Relaxed structures: K5AgTe3

Hydrostatic pressure was applied to K5AgTe3. The atoms and the lattice relaxed at each pressure.

K5AgTe3 (P-62m), unstable to distortion according to a learned potential, relaxed in PBEsol (GPAW):
{"group": "P-62m", "cell": {"a": 9.351, "c": 4.988}, "sites": [["Ag", "1a", 0, 0, 0], ["K", "2c", "1/3", "2/3", 0], ["K", "3g", 0, 0.2584, 0.5], ["Te", "3f", 0, 0.7076, 0]]}

K5AgTe3 (P-62m), at 0.5 GPa, relaxed in PBEsol (GPAW):
{"group": "P-62m", "cell": {"a": 9.254, "c": 4.869}, "sites": [["Ag", "1a", 0, 0, 0], ["K", "2c", "1/3", "2/3", 0], ["K", "3g", 0, 0.2651, 0.5], ["Te", "3f", 0, 0.7052, 0]]}

K5AgTe3 (P-62m), at 1 GPa, relaxed in PBEsol (GPAW):
{"group": "P-62m", "cell": {"a": 9.174, "c": 4.762}, "sites": [["Ag", "1a", 0, 0, 0], ["K", "2c", "1/3", "2/3", 0], ["K", "3g", 0, 0.2714, 0.5], ["Te", "3f", 0, 0.7033, 0]]}

K5AgTe3 (P-62m), at 2 GPa, relaxed in PBEsol (GPAW):
{"group": "P-62m", "cell": {"a": 9.046, "c": 4.577}, "sites": [["Ag", "1a", 0, 0, 0], ["K", "2c", "1/3", "2/3", 0], ["K", "3g", 0, 0.2829, 0.5], ["Te", "3f", 0, 0.7002, 0]]}
